Relaxed structures: amorphous Al66B19Zr15 oxide

A learned potential made each cell by melting and quenching, and DFT then relaxed it at 0 K.

A cell of the glass, with its volume free (Al25B7O60Zr6), relaxed in r2SCAN+rVV10:
98
Lattice="10.1518 0 0 0 10.1518 0 0 0 10.1518" pbc="T T T"
O 4.221 1.063 0.174
Zr 8.31 4.777 0.236
Al 0.529 0.058 0.31
B 5.197 1.923 0.424
O 0.077 5.973 0.4
O 3.168 7.498 0.387
O 4.846 3.269 0.532
O 9.26 1.046 0.712
O 6.526 1.625 0.715
Al 1.133 4.523 0.667
O 9.808 3.613 1.021
O 7.432 9.077 1.012
O 1.54 1.589 1.112
Al 3.672 5.945 1.252
Zr 9.233 7.627 1.28
O 0.887 8.806 1.411
O 7.101 4.04 1.601
Al 2.583 8.459 1.722
O 2.347 4.931 1.894
Al 9.922 2.14 2.061
O 5.069 6.035 2.245
O 3.293 9.96 2.228
O 8.041 6.247 2.519
Al 2.281 1.178 2.627
Al 6.738 2.419 2.553
Al 6.892 9.363 2.624
Al 6.467 5.176 2.884
O 6.068 0.767 3.002
O 8.408 2.197 3.08
O 0.071 6.629 3.101
O 2.873 7.374 3.11
O 0.66 0.728 3.197
O 5.473 8.45 3.163
O 8.359 8.92 3.45
Al 4.639 9.966 3.37
O 0.466 3.281 3.522
O 3.027 2.398 3.595
O 6.063 3.588 3.742
B 8.974 6.199 3.667
Al 4.693 6.93 4.036
Zr 2.204 4.347 4.053
Al 1.361 7.362 4.057
B 0.394 10.123 4.318
Al 9.078 3.199 4.366
O 3.96 5.158 4.448
O 8.741 4.934 4.457
O 6.242 6.032 4.503
O 1.04 8.963 4.532
O 3.748 0.188 4.738
B 8.03 8.388 4.696
O 8.613 7.113 4.873
O 9.67 0.496 5.216
Al 5.247 4.104 5.347
Al 3.188 1.789 5.356
O 1.519 6.236 5.372
Al 7.557 5.798 5.635
O 4.511 7.925 5.61
O 7.195 8.892 5.6
O 2.431 3.357 5.803
O 4.852 2.373 5.876
O 8.755 2.462 6.024
Al 3.494 9.344 6.205
B 9.39 1.222 6.32
O 6.891 4.261 6.314
O 2.205 0.614 6.418
Al 5.913 8.47 6.892
O 4.538 4.859 6.997
Al 1.18 6.947 6.98
O 7.031 6.702 7.111
O 0.122 8.406 7.186
O 4.886 9.971 7.17
Al 7.651 3.082 7.335
Al 5.079 1.538 7.431
O 0.687 3.95 7.374
O 9.704 6.006 7.439
O 2.502 8.451 7.469
Al 1.106 9.936 7.535
O 9.672 0.845 7.574
Zr 2.71 4.116 7.718
B 9.814 4.662 7.739
Al 5.671 5.812 7.944
O 6.726 1.818 8.11
O 3.662 2.305 8.218
O 2.199 6.111 8.198
O 4.989 7.417 8.247
Zr 8.617 7.751 8.186
O 7.175 9.136 8.237
O 8.717 4.041 8.411
Al 3.316 7.403 8.728
O 1.656 0.348 9.144
O 6.314 4.614 9.201
O 2.012 3.535 9.637
Zr 7.716 0.314 9.698
Al 2.657 1.804 9.691
O 9.458 9 9.656
O 4.189 5.299 9.799
B 5.161 4.348 9.928
O 8.018 6.752 9.902

A cell of the glass, with its volume free (Al25B7O60Zr6), relaxed in r2SCAN+rVV10:
98
Lattice="10.195 0 0 0 10.195 0 0 0 10.195" pbc="T T T"
O 3.436 1.595 0.172
B 9.992 6.446 0.262
O 0.081 7.855 0.253
O 0.597 2.156 0.515
O 5.335 7.751 0.546
Zr 6.631 6.178 0.615
Al 2.226 2.574 0.905
Al 3.731 8.589 0.876
Al 3.526 5.582 0.999
O 2.026 9.312 1.036
O 5.644 2.153 1.331
O 2.384 4.276 1.41
O 2.87 7.105 1.425
O 8.04 2.471 1.54
O 0.129 6.063 1.614
Al 6.474 9.094 1.643
Al 4.193 1.187 1.837
O 5.031 5.39 1.782
O 4.764 9.711 1.785
Al 9.694 2.227 1.892
O 7.231 7.557 2.196
Zr 1.094 7.945 2.336
O 2.542 1.777 2.431
O 7.315 4.873 2.481
Al 1.141 4.955 2.486
O 7.33 0.126 2.762
O 10.181 3.689 2.765
O 10.005 0.915 3.011
Zr 6.669 2.112 3.138
O 9.522 8.417 3.167
Al 5.76 5.304 3.363
Al 1.517 0.862 3.486
O 4.797 1.268 3.543
Al 8.704 4.434 3.45
O 1.698 6.143 3.633
O 1.909 9.355 3.673
Al 8.146 7.307 3.794
Al 8.757 9.925 3.84
O 5.401 3.772 4.188
O 8.139 3.026 4.37
O 9.184 5.855 4.356
O 4.462 6.377 4.378
O 6.681 6.399 4.486
B 5.093 0.617 4.73
O 7.856 8.659 4.915
Al 2.778 6.13 5.04
O 2.052 1.275 5.087
B 4.406 3.589 5.12
O 3.182 4.279 5.086
B 5.536 6.834 5.113
O 6.295 1.102 5.259
Al 2.624 9.586 5.322
O 4.326 9.923 5.332
O 9.133 0.461 5.531
O 2.656 7.812 5.649
O 0.366 3.717 5.651
Al 9.968 5.636 5.99
O 4.436 2.654 6.12
Zr 8.949 2.452 6.175
O 5.536 7.396 6.34
Zr 2.128 2.865 6.38
O 9.855 7.542 6.426
Al 8.775 8.997 6.368
O 1.545 5.867 6.606
O 1.375 9.623 6.723
Al 1.37 7.783 6.851
Al 5.823 1.64 6.96
O 8.881 4.878 7.14
O 5.218 5.232 7.241
B 5.647 6.508 7.405
O 0.397 1.786 7.465
O 7.403 2.288 7.46
B 1.395 0.492 7.675
O 2.673 1.164 7.697
O 5.506 0.163 7.986
O 2.717 3.955 8.027
O 8.236 9.247 8.001
Al 4.554 4.224 8.53
Al 2.098 5.665 8.466
O 1.932 7.542 8.511
O 5.078 2.476 8.585
O 6.107 7.092 8.556
Al 4.006 0.871 8.844
Al 9.154 4.882 8.835
O 0.854 0.094 8.948
Al 5.559 8.763 8.981
Al 9.994 1.683 9.193
B 7.977 9.839 9.172
O 8.961 3.229 9.319
O 0.551 5.526 9.407
O 3.864 9.287 9.395
O 3.675 5.534 9.478
O 8.516 0.821 9.601
O 6.306 4.435 9.686
Al 1.362 8.773 9.669
Zr 6.994 2.573 9.835
O 6.967 9.373 10.036
O 8.594 6.077 10.06

A cell of the glass, with its volume free (Al26B8O61Zr5), relaxed in r2SCAN+rVV10:
100
Lattice="10.1827 0 0 0 10.1827 0 0 0 10.1827" pbc="T T T"
Al 7.581 3.742 0.168
O 2.692 0.294 0.542
B 1.882 6.233 0.578
O 7.22 8.343 0.78
O 10.037 9.044 0.781
O 6.472 2.443 0.952
Al 9.701 0.557 1.13
O 3.024 6.164 1.376
O 0.636 6.461 1.441
Al 4.184 0.219 1.51
O 4.544 8.595 1.501
O 0.193 3.578 1.601
O 8.069 5.114 1.574
O 8.126 0.922 1.697
B 6.881 1.35 1.696
Al 9.842 5.195 2.203
Al 0.261 8.029 2.243
Al 6.305 8.626 2.22
O 5.86 0.554 2.315
B 7.671 6.205 2.352
Al 3.392 7.521 2.388
O 0.517 1.068 2.463
O 6.416 6.7 2.597
O 1.952 8.479 2.632
O 8.816 6.818 2.893
O 3.595 0.329 3.21
Al 0.376 2.776 3.193
O 7.006 3.558 3.608
O 9.939 8.96 3.643
O 0.199 4.58 3.743
Zr 1.545 0.012 3.794
O 2.009 2.487 3.8
B 5.695 3.764 3.826
O 4.755 2.734 3.883
O 4.201 7.477 3.935
O 7.035 8.88 3.86
Al 5.024 1.013 4.078
O 5.037 4.941 4.11
Al 5.705 6.596 4.379
Al 8.691 7.877 4.51
O 9.48 2.139 4.552
Zr 3.029 3.887 4.709
O 6.823 1.042 4.773
O 2.327 5.739 4.928
Al 7.833 2.765 4.98
O 7.331 6.536 5.128
B 7.115 9.803 5.053
O 9.994 6.931 5.394
Al 0.173 5.103 5.452
Al 3.3 7.112 5.536
O 2.182 8.599 5.622
O 4.153 0.758 5.73
O 8.802 4.258 5.744
O 8.376 9.362 5.686
O 1.368 0.794 5.781
Al 0.303 2.182 6.045
O 6.02 9.422 6.006
O 1.267 3.685 6.109
O 4.991 6.799 6.121
O 6.521 3.545 6.169
Al 7.405 5.145 6.24
O 3.745 3.658 6.613
Al 2.673 10.062 6.559
B 5.11 0.17 6.664
Al 0.948 7.426 6.678
Al 5.22 2.89 7.097
O 2.559 6.817 7.247
Al 5.611 8.021 7.203
O 9.377 2.058 7.361
O 0.389 5.645 7.385
Al 8.589 9.132 7.415
O 4.277 9.318 7.394
O 5.647 1.195 7.506
O 0.034 8.482 7.811
Zr 2.379 4.782 7.918
O 7.582 5.538 7.909
O 7.264 8.084 7.85
B 8.533 1.575 8.294
O 2.224 10.162 8.277
O 8.338 0.246 8.515
Al 9.23 5.452 8.478
O 5.146 3.121 8.889
O 4.073 5.183 8.931
O 7.599 2.356 9.004
O 1.953 2.887 8.96
O 5.104 7.609 8.953
Al 6 1.568 9.32
B 5.101 4.459 9.329
Zr 3.59 8.89 9.4
Al 1.827 1.194 9.467
O 9.099 6.857 9.535
O 9.201 4.115 9.589
Zr 6.969 7.008 9.588
Al 0.213 8.036 9.563
O 1.518 5.135 9.858
O 1.926 7.595 9.871
O 5.025 0.306 10.008
O 0.198 1.558 10.039
O 6.214 4.925 10.017
Al 0.599 3.45 10.084

A cell of the glass, with its volume free (Al25B7O60Zr6), relaxed in r2SCAN+rVV10:
98
Lattice="10.3232 0 0 0 10.3232 0 0 0 10.3232" pbc="T T T"
Al 9.303 5.853 0.214
Al 2.687 2.81 0.26
Al 4.181 5.221 0.369
O 4.484 3.274 0.517
O 1.934 1.155 0.704
O 5.926 5.649 0.663
O 2.429 8.41 0.679
O 7.681 2.654 0.816
O 5.363 8.407 1.038
Al 6.721 9.646 0.988
Al 5.969 2.485 1.223
B 8.673 3.375 1.311
Al 0.745 8.238 1.322
O 9.758 7.005 1.425
O 8.433 4.811 1.508
O 9.931 2.966 1.662
O 5.796 0.808 1.779
O 1.968 3.469 1.811
O 3.575 5.98 1.854
B 0.66 3.824 2.009
Al 6.763 5.213 2.134
Zr 3.74 8.114 2.346
O 0.496 9.842 2.318
Al 1.878 0.626 2.397
O 7.794 9.338 2.446
O 6.196 3.632 2.691
O 0.458 5.001 2.706
O 3.377 10.115 2.708
O 1.57 7.641 2.901
Al 9.28 6.142 3.032
O 7.307 6.63 2.984
Al 9.365 9.455 3.181
Al 5.022 0.34 3.358
Zr 2.361 5.562 3.49
Al 6.915 8.232 3.576
O 5.323 8.923 3.603
O 9.72 7.794 3.833
O 4.437 1.949 3.904
O 1.705 1.347 4.042
Al 6.059 2.654 4.165
O 3.601 7.137 4.217
B 0.846 7.728 4.22
O 6.68 1.014 4.421
O 8.868 5.089 4.411
O 9.463 0.233 4.544
O 2.764 4.089 4.595
Al 2.977 2.407 4.741
O 1.098 6.496 4.958
Al 0.84 0.194 5.129
O 1.228 8.786 5.145
O 7.452 8.786 5.17
Al 7.889 0.184 5.418
O 6.283 3.582 5.565
B 8.622 5.579 5.627
Al 3.738 8.143 5.669
O 3.609 9.89 5.88
O 7.563 6.243 6.061
O 5.192 7.417 6.362
O 3.366 2.457 6.479
Al 6.899 7.743 6.536
O 9.68 5.501 6.626
O 1.065 0.916 6.68
O 8.429 0.656 7.008
O 9.789 3.177 7.045
B 0.044 4.353 6.989
Zr 0.845 7.079 6.995
O 2.926 7.397 7.17
Zr 5.584 3.173 7.268
O 1.348 4.689 7.314
Al 9.894 1.52 7.445
Zr 3.169 0.527 7.545
O 9.712 8.254 7.545
O 4.188 4.689 7.591
O 5.268 1.239 7.747
Al 2.716 3.67 7.683
Al 4.524 6.445 7.716
O 6.937 8.988 7.746
O 6.881 4.086 8.407
O 6.289 6.411 8.415
Al 5.879 10.131 8.53
B 7.237 5.383 8.609
O 1.913 9.629 8.66
O 2.598 2.33 8.845
O 4.309 9.399 8.77
Zr 8.704 9.419 8.901
O 9.936 0.936 9.078
O 8.412 5.762 9.114
O 1.492 6.756 9.124
Al 2.927 8.211 9.274
O 4.197 6.826 9.502
B 1.506 5.486 9.689
O 6.98 0.265 9.809
O 2.665 4.689 9.819
Al 0.96 0.166 9.877
Al 6.02 7.252 10.103
O 0.397 4.913 10.179
O 7.543 8.202 10.24
O 10.229 9.118 10.31

A cell of the glass, with its volume free (Al25B7O60Zr6), relaxed in r2SCAN+rVV10:
98
Lattice="10.1962 0 0 0 10.1962 0 0 0 10.1962" pbc="T T T"
O 7.957 1.218 0.335
O 2.822 3.712 0.447
O 2.322 6.57 0.499
O 6.716 8.608 0.597
O 6.608 5.807 0.771
Al 1.064 7.742 0.844
B 8.988 0.851 1.129
O 0.628 4.458 1.22
Zr 4.896 7.02 1.159
O 9.646 6.996 1.309
O 4.015 8.875 1.29
O 8.021 3.596 1.402
O 9.957 1.727 1.542
Al 3.496 2.429 1.491
O 8.953 9.685 1.559
Al 2.267 4.993 1.777
O 5.183 2.609 1.983
Al 9.665 3.446 2.049
O 5.989 0.39 2.108
O 4.013 5.582 2.11
O 1.347 8.872 2.143
Al 7.076 4.865 2.208
O 2.657 1.109 2.431
Al 7.08 9.204 2.354
Al 2.944 9.572 2.527
B 5.953 1.699 2.633
B 9.34 6.623 2.617
O 2.645 3.457 2.934
O 8.571 5.58 2.932
O 6.121 7.756 2.851
Al 9.97 9.304 3.072
O 1.858 5.919 3.301
Al 1.535 2.043 3.521
O 6.008 5.113 3.615
O 9.872 7.482 3.581
O 6.705 1.983 3.715
O 0.099 3.275 3.691
O 8.149 9.381 3.783
O 0.479 0.441 3.969
Zr 3.716 4.899 4.142
O 3.563 9.188 4.109
Al 5.96 6.745 4.265
Al 0.928 6.595 4.604
O 4.374 6.685 4.967
Al 7.214 1.65 5.295
O 4.235 3.531 5.341
Al 9.485 3.729 5.25
B 3.99 9.715 5.273
O 4.451 0.774 5.43
O 1.827 1.95 5.38
O 8.925 2.036 5.399
Al 7.846 8.879 5.411
O 10.028 5.463 5.459
O 6.972 7.358 5.528
Al 0.228 1.084 5.588
O 1.498 7.959 5.63
O 7.849 4.444 5.661
Al 3.506 2.129 5.945
O 2.316 5.598 5.885
Al 3.108 7.264 6.046
O 7.3 0.139 6.21
O 9.158 8.103 6.223
B 6.764 4.1 6.436
O 3.955 8.855 6.414
O 6.429 2.755 6.541
Zr 8.355 6.282 6.723
O 10.075 0.18 6.998
O 0.084 3.552 6.976
Al 0.989 5.146 7.027
O 6.274 5.086 7.216
Zr 0.571 8.553 7.505
O 3.833 2.224 7.719
O 10.173 6.47 7.743
Al 8.023 0.483 7.842
O 2.777 7.529 7.894
B 3.505 8.956 7.874
O 2.42 9.919 8.012
Al 5.575 2.418 8.11
O 8.719 2.051 8.22
B 9.923 2.838 8.223
O 1.92 4.9 8.529
O 8.338 9.133 8.528
O 6.313 0.909 8.573
O 7.683 6.42 8.709
Al 2.639 1.341 8.754
O 1.108 2.246 8.838
O 4.531 9.018 8.807
Al 6.273 5.348 9.137
Al 2.958 6.186 9.076
O 6.441 3.531 9.252
O 9.598 3.78 9.307
O 4.674 6.104 9.392
O 0.362 8.385 9.589
Al 1.208 3.826 9.815
Al 8.047 2.891 9.878
Zr 8.439 7.844 9.92
O 3.737 1.253 10.181
Zr 5.363 10.157 10.162

A cell of the glass, with its volume free (Al26B8O63Zr6), relaxed in r2SCAN+rVV10:
103
Lattice="10.466 0 0 0 10.466 0 0 0 10.466" pbc="T T T"
O 2.634 7.945 0.605
O 9.967 7.909 0.602
O 7.08 1.474 0.719
Al 6.81 3.259 0.699
Al 1.956 2.5 0.815
O 0.265 2.731 0.84
O 4.998 3.225 0.804
Al 1.051 7.131 0.795
O 4.437 10.257 1.017
O 2.764 4.024 1.205
B 4.147 4.159 1.182
Al 5.906 6.451 1.308
O 6.864 4.941 1.512
O 8.415 10.021 1.529
O 8.693 3.426 1.775
O 4.394 5.425 1.762
Al 8.852 8.369 1.847
Al 3.812 8.697 1.763
B 9.892 2.788 1.851
O 7.331 7.523 1.946
O 1.037 5.925 2.025
O 2.391 1.482 2.23
Al 7.068 0.577 2.312
O 5.135 7.742 2.375
Al 3.994 0.731 2.465
Al 2.754 5.591 2.474
Al 7.98 4.64 2.831
O 5.49 1.409 2.997
B 6.392 8.13 3.001
O 10.256 2.157 3.102
O 3.569 9.679 3.232
O 6.61 9.549 3.337
O 2.529 7.228 3.426
O 9.571 8.029 3.409
Al 1.216 1.012 3.53
O 7.898 1.647 3.458
O 9.171 5.664 3.603
O 1.108 9.717 3.675
O 2.228 4.736 3.94
B 9.137 1.78 4.087
Zr 0.707 6.15 4.117
O 7.101 4.1 4.271
O 6.658 7.482 4.265
Al 2.552 8.757 4.368
O 9.668 0.544 4.642
Al 8.336 7.114 4.557
Al 10.108 9.268 4.606
Zr 6.16 2.272 4.761
O 2.082 1.22 4.996
O 4.378 2.999 5.019
Al 6.86 9.323 5.199
O 9.075 2.69 5.296
Al 3.236 4.274 5.344
O 0.799 7.897 5.366
O 8.565 8.736 5.509
O 6.985 0.593 5.724
Al 8.037 4.142 5.814
O 8.356 5.975 5.936
O 3.489 8.771 5.865
O 0.198 5.201 6.016
B 2.298 1.935 6.087
O 1.953 3.289 6.141
O 3.648 5.685 6.184
O 5.857 8.709 6.553
Zr 9.078 0.978 6.671
O 6.831 3.175 6.72
B 4.504 8.424 6.672
B 9.525 5.76 6.779
O 0.079 9.973 6.885
Al 0.431 8.248 7.056
Al 0.513 3.733 7.158
O 2.792 1.401 7.26
O 0.08 2.039 7.51
O 9.03 4.528 7.524
O 9.902 6.895 7.579
Al 4.328 5.606 7.772
O 6.157 5.853 7.837
O 4.328 7.739 7.907
O 4.329 3.915 8.241
O 7.87 1.207 8.318
Al 6.497 2.365 8.26
Al 3.578 2.438 8.529
O 1.351 4.347 8.542
Al 7.52 4.974 8.548
O 1.392 8.509 8.471
Zr 1.394 0.257 8.571
Zr 6.544 7.769 8.726
O 5.074 1.49 8.812
O 2.874 6.154 8.977
O 8.53 8.696 8.956
B 1.642 5.53 9.064
Al 3.003 8.02 9.154
O 3.301 9.811 9.162
O 7.087 3.559 9.442
Al 9.543 7.233 9.386
O 8.061 6.309 9.506
O 6.3 9.654 9.547
O 10.303 0.256 9.731
Al 4.799 0.035 9.771
O 2.444 1.836 9.756
O 0.662 6.247 9.775
Zr 8.292 0.029 9.959
O 5.451 7.109 10.224
